Relaxed crystal structures

LiCuFe2Te4 (I-42m), relaxed in r2SCAN+rVV10:
{"group": "I-42m", "cell": {"a": 6.023, "c": 11.926}, "sites": [["Cu", "2a", 0, 0, 0], ["Li", "2b", 0, 0, 0.5], ["Fe", "4d", 0, 0.5, 0.25], ["Te", "8i", 0.2391, 0.2391, 0.1288]]}

CsAgFe2Te4 (P2), relaxed in r2SCAN+rVV10:
{"group": "P2", "cell": {"a": 5.938, "b": 5.939, "c": 8.632, "beta": 112.34}, "sites": [["Ag", "1a", 0, 0, 0], ["Fe", "1a", 0, 0.4992, 0], ["Fe", "1c", 0.5, 0.0009, 0], ["Cs", "1d", 0.5, 0.7781, 0.5], ["Te", "2e", 0.3794, 0.2731, 0.1911], ["Te", "2e", 0.8332, 0.7265, 0.1916]]}

MnTe (Pnma), relaxed in r2SCAN+rVV10:
{"group": "Pnma", "cell": {"a": 7.041, "b": 4.514, "c": 7.497}, "sites": [["Mn", "4c", 0.6234, 0.25, 0.5952], ["Te", "4c", 0.2388, 0.25, 0.5578]]}
